Relaxed structures: Mo on AlGaAs2(110)

The contact is strained to fit the semiconductor's face, in one or more orientations, and the learned potential PET-MAD chose the terminations. DFT then relaxed each cell, with the semiconductor's middle held.

A periodic cell with two interfaces (Al28As58Ga28Mo72), relaxed in r2SCAN:
186
Lattice="8.0294 5.6667 0 -8.0294 5.6667 0 -3.7921 -2.5039 40.6303" pbc="T T T"
Al -2.007 2.833 0
Al 2.007 2.833 0
As -4.015 4.245 0
As 0 4.245 0
As 4.015 4.245 0
Al -2.007 8.5 0
Al 2.007 8.5 0
As 0 9.911 0
As -2.007 1.422 2.007
Ga -8.029 5.667 2.007
Ga -4.015 5.667 2.007
Ga 0 5.667 2.007
Ga 4.015 5.667 2.007
As -6.022 7.089 2.007
As -2.007 7.089 2.007
As 2.007 7.089 2.007
Al -2.007 2.833 4.015
Al 2.007 2.833 4.015
As -4.015 4.245 4.015
As 0 4.245 4.015
As 4.015 4.245 4.015
Al -2.007 8.5 4.015
Al 2.007 8.5 4.015
As 0 9.911 4.015
As -2.007 1.422 6.022
Ga -8.029 5.667 6.022
Ga -4.015 5.667 6.022
Ga 0 5.667 6.022
Ga 4.015 5.667 6.022
As -6.022 7.089 6.022
As -2.007 7.089 6.022
As 2.007 7.089 6.022
As 3.937 4.141 7.938
Al 2.082 8.576 7.95
Al 1.911 2.806 8.046
As -3.95 4.294 8.045
Al -2.009 8.537 7.979
As 0.016 9.865 7.963
Al -2.017 2.794 8.124
As -0.016 4.305 8.159
Ga 3.863 5.462 9.95
As -2.127 1.171 10.025
Ga -8.093 5.526 9.99
Ga -3.954 5.805 9.988
Ga 0.157 6.014 10.009
As -6.116 7.009 10.011
As -1.959 7.269 10.033
As 2.233 7.344 10.003
Al -5.409 2.704 12.34
As 3.612 4.203 12.289
Al -2.783 1.159 12.423
Al 1.688 1.654 12.426
As -8.139 4.729 12.394
As -3.807 5.353 12.443
Al -1.91 7.961 12.398
As -0.968 3.355 12.499
As 0.675 6.069 12.54
Mo 1.248 3.88 13.879
Mo 5.689 4.495 13.898
Mo -5.939 5.025 13.906
Mo -1.507 5.642 13.902
Mo 3.01 6.249 13.939
Mo -4.123 7.606 13.939
Mo 0.321 8.229 13.935
Mo -0.523 1.25 13.985
Mo -3.265 3.254 13.953
Mo -2.786 0.966 15.41
Mo 1.683 1.595 15.397
Mo -5.483 2.864 15.398
Mo -1.011 3.497 15.387
Mo 3.446 4.126 15.408
Mo -8.146 4.743 15.437
Mo -3.705 5.4 15.423
Mo 0.772 6.005 15.413
Mo -1.912 7.905 15.387
Mo -0.562 1.295 17.018
Mo -3.248 3.176 17.01
Mo 1.215 3.803 16.993
Mo 5.676 4.437 17
Mo -5.918 5.068 17
Mo -1.462 5.699 16.995
Mo 3.002 6.327 17.011
Mo -4.134 7.59 17.015
Mo 0.318 8.222 17.007
Mo -2.8 0.982 18.523
Mo 1.663 1.611 18.514
Mo -5.47 2.862 18.515
Mo -1.012 3.5 18.509
Mo 3.451 4.129 18.521
Mo -8.15 4.757 18.529
Mo -3.69 5.386 18.521
Mo 0.767 6.012 18.517
Mo -1.904 7.9 18.51
Mo -0.57 1.296 20.148
Mo -3.243 3.177 20.148
Mo 1.218 3.815 20.145
Mo 5.681 4.443 20.145
Mo -5.92 5.073 20.139
Mo -1.463 5.697 20.138
Mo 2.998 6.325 20.147
Mo 0.325 8.216 20.149
Mo -4.137 7.594 20.151
Mo -1.906 7.905 21.648
Mo -2.794 0.974 21.659
Mo 1.666 1.609 21.651
Mo -5.48 2.868 21.66
Mo -1.016 3.49 21.652
Mo 3.445 4.12 21.673
Mo -8.151 4.752 21.674
Mo -3.688 5.382 21.667
Mo 0.768 6.015 21.663
Mo -5.023 0.655 23.244
Mo -5.914 5.066 23.235
Mo -1.48 5.716 23.233
Mo -2.352 -1.225 23.258
Mo -0.557 1.284 23.26
Mo -7.711 2.559 23.27
Mo -3.257 3.18 23.263
Mo 1.214 3.812 23.27
Mo -4.115 7.576 23.269
Mo -2.793 0.896 24.731
Mo 1.706 1.572 24.687
Mo -5.482 2.875 24.729
Mo -1.037 3.573 24.702
Mo 0.723 5.965 24.742
Mo -1.892 7.923 24.723
Mo 3.475 4.191 24.772
Mo -8.143 4.803 24.776
Mo -3.706 5.338 24.762
As -5.128 0.69 26.113
Ga -0.554 1.479 26.218
As 1.258 3.719 26.17
As -1.543 5.669 26.202
Ga -4.112 7.645 26.22
Ga -7.709 2.594 26.256
Ga -3.185 3.032 26.317
As -5.912 5.037 26.259
As -2.226 -1.17 26.363
Al -1.948 0.128 28.637
Al -5.648 0.649 28.592
As 0.098 1.455 28.63
As -7.757 1.89 28.625
Al -5.854 5.853 28.636
Al -1.73 6.133 28.636
As -3.882 7.307 28.637
As -3.594 1.984 28.651
As 2.222 4.618 30.433
Ga 0.197 3.147 30.473
Ga 4.158 3.13 30.601
As -1.732 4.641 30.584
As -1.861 -1.176 30.67
Ga -7.807 3.203 30.67
Ga -3.72 3.228 30.707
As -5.781 4.543 30.673
Al -5.805 0.295 32.548
Al -1.781 0.336 32.604
As -7.794 1.732 32.622
As -3.792 1.724 32.625
As 0.22 1.777 32.555
Al -5.821 6.012 32.62
Al -1.772 6.017 32.611
As -3.813 7.396 32.613
As -1.785 -1.082 34.608
Ga -7.807 3.163 34.608
Ga -3.792 3.163 34.608
Ga 0.223 3.163 34.608
Ga 4.237 3.163 34.608
As -5.799 4.585 34.608
As -1.785 4.585 34.608
As 2.23 4.585 34.608
Al -5.799 0.329 36.616
Al -1.785 0.329 36.616
As -7.807 1.741 36.616
As -3.792 1.741 36.616
As 0.223 1.741 36.616
Al -5.799 5.996 36.616
Al -1.785 5.996 36.616
As -3.792 7.407 36.616
As -1.785 -1.082 38.623
Ga -7.807 3.163 38.623
Ga -3.792 3.163 38.623
Ga 0.223 3.163 38.623
Ga 4.237 3.163 38.623
As -5.799 4.585 38.623
As -1.785 4.585 38.623
As 2.23 4.585 38.623

A periodic cell with two interfaces (Al24As52Ga24Mo72), relaxed in r2SCAN:
172
Lattice="4.0147 5.6667 0 -12.0441 5.6667 0 -0.9063 0.3383 37.0339" pbc="T T T"
Al -6.022 2.833 0
Al -2.007 2.833 0
Al 2.007 2.833 0
As -8.029 4.245 0
As -4.015 4.245 0
As 0 4.245 0
Al -6.022 8.5 0
As -8.029 9.911 0
As -2.007 1.422 2.007
Ga -12.044 5.667 2.007
Ga -8.029 5.667 2.007
Ga -4.015 5.667 2.007
Ga 0 5.667 2.007
As -10.037 7.089 2.007
As -6.022 7.089 2.007
As -2.007 7.089 2.007
Al -6.022 2.833 4.015
Al -2.007 2.833 4.015
As -8.029 4.245 4.015
As -4.015 4.245 4.015
As 0 4.245 4.015
Al -10.037 8.5 4.015
Al -6.022 8.5 4.015
As -8.029 9.911 4.015
As -2.007 1.422 6.022
Ga -12.044 5.667 6.022
Ga -8.029 5.667 6.022
Ga -4.015 5.667 6.022
Ga 0 5.667 6.022
As -10.037 7.089 6.022
As -6.022 7.089 6.022
As -2.007 7.089 6.022
Al -5.969 2.954 7.911
As 0.036 4.123 7.878
As -8.065 4.237 7.981
Al -6.071 8.499 7.969
Al -2.03 2.86 8.081
As -3.981 4.355 8.055
Al -9.976 8.419 8.166
As -8.004 9.955 8.193
Ga -8.325 5.974 9.766
As -1.816 7.103 9.855
Ga -0.43 5.126 10.01
As -6.129 7.103 10.016
Ga -4.087 5.771 10.246
As -10.479 7.599 10.627
Ga -7.274 10.1 10.725
As -1.897 2.768 10.767
As 1.908 5.19 10.892
Al -4.912 3.393 10.959
As -8.04 3.823 11.142
Mo -0.433 0.924 12.19
Mo -6.273 5.309 12.232
Mo -9.44 5.836 12.204
Mo 0.393 7.015 12.238
Mo -0.042 3.904 12.271
Mo -2.727 7.633 12.315
Mo -5.948 8.33 12.283
Mo -9.048 8.98 12.343
Mo -3.124 4.542 12.361
Mo 1.735 5.223 13.712
Mo -1.841 2.639 13.752
Mo -4.979 3.299 13.767
Mo -8.065 3.935 13.78
Mo -1.391 5.811 13.78
Mo -4.533 6.454 13.794
Mo -7.665 7.08 13.771
Mo -10.77 7.725 13.797
Mo -7.178 10.238 13.751
Mo -0.495 0.784 15.362
Mo -0.065 3.943 15.38
Mo -3.18 4.562 15.391
Mo -6.287 5.186 15.376
Mo -9.42 5.811 15.371
Mo 0.398 7.079 15.373
Mo -2.734 7.704 15.394
Mo -5.859 8.328 15.385
Mo -8.977 8.966 15.402
Mo -1.84 2.659 16.879
Mo -4.962 3.291 16.892
Mo -8.085 3.93 16.893
Mo 1.736 5.182 16.873
Mo -1.384 5.806 16.896
Mo -4.508 6.448 16.908
Mo -7.636 7.078 16.908
Mo -10.756 7.703 16.898
Mo -7.193 10.225 16.887
Mo -0.496 0.768 18.52
Mo -0.043 3.919 18.51
Mo -3.167 4.557 18.517
Mo -6.297 5.184 18.523
Mo -9.418 5.813 18.526
Mo 0.403 7.072 18.516
Mo -2.723 7.708 18.517
Mo -5.848 8.337 18.523
Mo -8.972 8.962 18.539
Mo -1.824 2.659 20.039
Mo -4.942 3.293 20.02
Mo -8.072 3.917 20.031
Mo 1.746 5.186 20.034
Mo -1.381 5.81 20.018
Mo -4.514 6.442 20.027
Mo -7.635 7.065 20.044
Mo -10.759 7.694 20.047
Mo -7.185 10.212 20.052
Mo -0.046 3.901 21.614
Mo -3.152 4.575 21.636
Mo -6.292 5.184 21.629
Mo 0.431 7.084 21.647
Mo -2.726 7.712 21.631
Mo -0.492 0.746 21.664
Mo -9.417 5.81 21.652
Mo -5.855 8.323 21.656
Mo -8.99 8.929 21.669
Mo -4.949 3.338 23.068
Mo -8.055 3.951 23.143
Mo -1.396 5.858 23.077
Mo -4.52 6.42 23.092
Mo -7.656 7.003 23.143
Mo -7.216 10.223 23.141
Mo -1.72 2.753 23.166
Mo 1.674 5.098 23.15
Mo -10.725 7.576 23.203
As -0.678 0.8 24.532
As -8.945 8.934 24.471
As -3.177 4.554 24.578
Al 0.358 7.218 24.621
As -6.143 5.076 24.674
As -9.413 5.583 24.662
Al -2.707 7.774 24.652
Al -5.842 8.304 24.67
As -0.206 4.445 24.933
As -6.815 7.618 26.948
As -3.015 1.67 27.022
As -2.89 7.21 27.033
As -10.887 7.783 26.97
Ga -0.88 5.742 27.11
Ga -5.038 5.951 27.058
Ga -8.966 6.315 27.071
Ga -0.779 0.667 27.159
As -8.873 4.657 28.93
Al -2.942 8.774 28.949
Al -2.98 3.127 28.985
As -4.971 4.523 29.022
Al -6.86 8.916 29.016
As -8.877 10.311 28.975
Al 1.167 3.222 29.073
As -0.934 4.451 29.131
As -2.914 1.76 31.012
Ga -8.936 6.005 31.012
Ga -4.921 6.005 31.012
Ga -0.906 6.005 31.012
Ga 3.108 6.005 31.012
As -10.943 7.427 31.012
As -6.928 7.427 31.012
As -2.914 7.427 31.012
Al -2.914 3.172 33.019
Al 1.101 3.172 33.019
As -8.936 4.583 33.019
As -4.921 4.583 33.019
As -0.906 4.583 33.019
Al -6.928 8.838 33.019
Al -2.914 8.838 33.019
As -8.936 10.25 33.019
As -2.914 1.76 35.027
Ga -8.936 6.005 35.027
Ga -4.921 6.005 35.027
Ga -0.906 6.005 35.027
Ga 3.108 6.005 35.027
As -10.943 7.427 35.027
As -6.928 7.427 35.027
As -2.914 7.427 35.027

A periodic cell with two interfaces (Al29As62Ga31Mo78), relaxed in r2SCAN:
200
Lattice="4.0147 5.6667 0 -12.0441 5.6667 0 -1.9669 2.8134 43.7867" pbc="T T T"
Al -6.022 2.833 0
Al -2.007 2.833 0
Al 2.007 2.833 0
As -8.029 4.245 0
As -4.015 4.245 0
As 0 4.245 0
Al -6.022 8.5 0
As -8.029 9.911 0
As -2.007 1.422 2.007
Ga -8.029 5.667 2.007
Ga -4.015 5.667 2.007
Ga 0 5.667 2.007
As -10.037 7.089 2.007
As -6.022 7.089 2.007
As -2.007 7.089 2.007
Ga -8.029 11.333 2.007
Al -2.007 2.833 4.015
As -8.029 4.245 4.015
As -4.015 4.245 4.015
As 0 4.245 4.015
Al -10.037 8.5 4.015
Al -6.022 8.5 4.015
Al -2.007 8.5 4.015
As -8.029 9.911 4.015
As -2.007 1.422 6.022
Ga -8.029 5.667 6.022
Ga -4.015 5.667 6.022
Ga 0 5.667 6.022
As -10.037 7.089 6.022
As -6.022 7.089 6.022
As -2.007 7.089 6.022
Ga -8.029 11.333 6.022
Al -1.996 2.839 8.048
As -8.018 4.233 8.015
As -4.007 4.248 8.014
As 0.02 4.247 8.035
Al -6.047 8.535 8.009
Al -1.99 8.492 8.03
As -8.076 9.911 8.018
Al -10.054 8.461 8.056
Ga -4.04 5.75 9.942
Ga -8.007 5.67 9.994
Ga 0.07 5.663 10.039
As -10.08 6.968 10.032
As -1.957 7.04 10.011
As -6.042 7.123 9.998
Ga -8.113 11.308 10.033
As -2.007 1.495 10.121
As -4.106 4.409 11.95
As -8.131 9.73 11.896
As -3.956 9.845 11.933
Al -2.055 3.08 12.05
As 0.11 4.236 12.041
Al -6.017 8.541 11.992
Al -1.95 8.463 11.987
Al -10.073 8.235 12.107
Ga 0.718 5.192 14.221
Ga -4.234 5.3 14.232
Ga -8.623 10.302 14.198
Ga -7.606 4.605 14.288
As -11.846 7.105 14.294
As -9.113 7.088 14.284
As -1.914 7.524 14.28
As -6.025 7.783 14.32
As -2.563 2.669 14.42
Mo -0.146 7.022 16.142
Mo -5.694 6.172 16.243
Mo -7.788 8.448 16.194
Mo -10.552 7.994 16.349
Mo -2.263 9.207 16.252
Mo -7.178 11.029 16.32
Mo -1.294 1.822 16.397
Mo -3.466 3.979 16.374
Mo -0.738 4.441 16.365
Mo -8.487 5.771 16.395
Mo -2.956 6.54 16.354
Mo -4.995 8.868 16.35
Mo -10.002 10.541 16.41
Mo -7.339 4.668 18.547
Mo -1.791 5.532 18.503
Mo -9.508 6.876 18.549
Mo -6.737 7.286 18.494
Mo -3.969 7.7 18.513
Mo -1.186 8.135 18.483
Mo -6.123 9.886 18.538
Mo -2.436 2.894 18.558
Mo 0.345 3.361 18.552
Mo -4.615 5.079 18.558
Mo 0.983 5.982 18.552
Mo -8.879 9.471 18.556
Mo -8.252 12.068 18.561
Mo -5.044 8.802 20.748
Mo -1.337 1.827 20.796
Mo -3.504 4.013 20.751
Mo -0.724 4.442 20.778
Mo -8.432 5.75 20.763
Mo -5.659 6.192 20.757
Mo -2.877 6.626 20.751
Mo -0.106 7.054 20.77
Mo -10.597 7.937 20.787
Mo -7.822 8.365 20.776
Mo -2.275 9.223 20.763
Mo -9.983 10.547 20.769
Mo -7.187 10.989 20.775
Mo -2.409 2.917 23.007
Mo -7.361 4.66 22.973
Mo -4.575 5.103 22.981
Mo -1.8 5.531 22.992
Mo 0.979 5.97 23.022
Mo -9.528 6.846 23.017
Mo -6.748 7.275 22.992
Mo -3.964 7.711 22.997
Mo -1.164 8.155 22.992
Mo -11.68 9.027 23.013
Mo -8.899 9.461 23.018
Mo -6.129 9.888 22.998
Mo -8.296 12.057 23.006
Mo -1.318 1.837 25.23
Mo -3.488 4.041 25.226
Mo -8.461 5.73 25.207
Mo -5.678 6.193 25.219
Mo -2.861 6.634 25.208
Mo -0.096 7.052 25.222
Mo -10.637 7.914 25.212
Mo -5.043 8.814 25.218
Mo -2.234 9.236 25.196
Mo -0.715 4.45 25.276
Mo -7.815 8.367 25.263
Mo -9.991 10.534 25.259
Mo -7.209 10.968 25.286
Mo -2.472 2.946 27.397
Mo -7.315 4.656 27.368
Mo -4.536 5.156 27.428
Mo 1.03 6.042 27.425
Mo -9.49 6.812 27.391
Mo -6.767 7.277 27.406
Mo -3.978 7.715 27.356
Mo -1.168 8.183 27.419
Mo -8.98 9.377 27.418
Mo -11.715 9.002 27.535
Mo -8.285 12.039 27.519
Mo -1.759 5.616 27.558
Mo -6.167 9.855 27.626
As -8.568 5.508 29.341
As -5.843 4.155 29.451
As -3.101 4.316 29.508
As 0.005 4.956 29.453
Ga 2.442 7.442 29.492
Ga -5.284 7.972 29.54
Ga -10.241 8.125 29.542
As -7.926 10.351 29.492
Al -2.561 7.356 29.568
Al -3.97 5.419 31.726
Al -8.046 5.882 31.715
As -5.876 7.03 31.731
Al 0.039 5.688 31.795
As -10.092 7.225 31.825
Al -7.941 11.284 31.788
As -9.948 12.667 31.848
As -2.045 6.916 31.903
Ga -5.917 8.468 33.735
As -3.985 9.977 33.659
Ga -1.942 2.813 33.796
As -4.008 4.121 33.772
Ga -2.049 8.477 33.768
Ga -10.022 8.56 33.838
As -12.022 9.934 33.787
As -7.94 9.854 33.762
Al -3.99 5.617 35.74
Al -7.982 5.651 35.736
As -5.966 7.06 35.748
Al 0.017 5.681 35.776
As -9.99 7.063 35.77
As -2.01 7.063 35.77
Al -7.969 11.3 35.752
As -9.982 12.709 35.773
Ga -1.967 2.813 37.765
As -3.974 4.236 37.765
Ga -9.996 8.48 37.765
Ga -5.982 8.48 37.765
Ga -1.967 8.48 37.765
As -12.004 9.902 37.765
As -7.989 9.902 37.765
As -3.974 9.902 37.765
Al -7.989 5.647 39.772
Al -3.974 5.647 39.772
Al 0.04 5.647 39.772
As -9.996 7.058 39.772
As -5.982 7.058 39.772
As -1.967 7.058 39.772
Al -7.989 11.313 39.772
As -9.996 12.725 39.772
Ga -1.967 2.813 41.779
As -3.974 4.236 41.779
Ga -9.996 8.48 41.779
Ga -5.982 8.48 41.779
Ga -1.967 8.48 41.779
As -12.004 9.902 41.779
As -7.989 9.902 41.779
As -3.974 9.902 41.779

A periodic cell with two interfaces (Al14As30Ga18Mo40), relaxed in r2SCAN:
102
Lattice="0 5.6667 0 -8.0294 0 0 2.6679 0.9215 45.181" pbc="T T T"
Al -6.022 2.833 0
Al -2.007 2.833 0
As -4.015 4.245 0
As 0 4.245 0
As -6.022 1.422 2.007
As -2.007 1.422 2.007
Ga -4.015 5.667 2.007
Ga 0 5.667 2.007
Al -6.022 2.833 4.015
Al -2.007 2.833 4.015
As -4.015 4.245 4.015
As 0 4.245 4.015
As -6.022 1.422 6.022
As -2.007 1.422 6.022
Ga -4.015 5.667 6.022
Ga 0 5.667 6.022
Al -6.024 2.833 8.031
Al -2.008 2.828 8.038
As -4.01 4.234 8.032
As -0.008 4.25 8.028
As -6.009 1.355 9.999
Ga -3.994 5.645 10.041
Ga -0.037 5.691 10.024
As -2.042 1.441 10.069
Al -5.934 2.838 11.909
As 0.005 4.109 11.892
As -4.016 4.334 12.122
Al -2.04 2.774 12.155
As -1.942 1.462 14.242
As -5.598 2.03 14.216
Ga 0.086 4.651 14.22
Ga -5.092 5.153 14.257
Mo -3.753 1.74 16.107
Mo -6.45 3.588 16.12
Mo -6.592 0.761 16.198
Mo -1.112 2.873 16.164
Mo -1.124 5.638 16.19
Ga -3.671 4.526 16.277
Mo -5.141 2.74 18.236
Mo -2.491 0.807 18.262
Mo 0.213 1.785 18.28
Mo 0.21 4.603 18.33
Mo -5.199 5.582 18.308
Mo -2.422 3.617 18.353
Mo -6.47 0.829 20.419
Mo -1.134 2.699 20.449
Mo -3.808 4.594 20.448
Mo -1.119 5.557 20.449
Mo -3.817 1.757 20.465
Mo -6.485 3.649 20.451
Mo -2.467 0.816 22.598
Mo 0.213 1.765 22.608
Mo -5.136 2.695 22.581
Mo -2.464 3.645 22.59
Mo 0.208 4.599 22.582
Mo -5.139 5.528 22.609
Mo -6.482 0.824 24.734
Mo -1.128 2.699 24.727
Mo -3.806 4.592 24.745
Mo -1.127 5.519 24.743
Mo -3.786 1.766 24.758
Mo -6.478 3.631 24.761
Mo 0.256 4.547 26.838
Mo -2.508 0.838 26.887
Mo 0.189 1.731 26.928
Mo -5.135 2.71 26.902
Mo -5.13 5.54 26.862
Mo -2.463 3.665 26.96
Ga -0.992 5.45 28.915
Mo 1.562 0.899 29.003
Mo -3.892 1.657 29.012
Mo 1.58 3.793 29.018
Mo -1.088 2.651 29.083
Mo -3.775 4.501 29.063
As 0.728 2.389 30.943
Ga -2.402 6.076 30.939
As -2.925 2.964 30.977
Ga -5.268 5.564 30.968
Al 0.633 3.697 33.028
As -1.346 5.255 33.07
Al -3.267 3.763 33.283
As -5.355 5.033 33.298
Ga -1.325 0.905 35.146
As 0.626 2.366 35.115
Ga -5.4 0.949 35.162
As -3.341 2.278 35.188
Al 0.66 3.751 37.146
Al -3.356 3.757 37.153
As -5.369 5.173 37.155
As -1.342 5.156 37.151
Ga -5.361 0.921 39.159
Ga -1.347 0.921 39.159
As -3.354 2.344 39.159
As 0.661 2.344 39.159
Al -3.354 3.755 41.166
Al 0.661 3.755 41.166
As -5.361 5.166 41.166
As -1.347 5.166 41.166
Ga -5.361 0.921 43.174
Ga -1.347 0.921 43.174
As -3.354 2.344 43.174
As 0.661 2.344 43.174
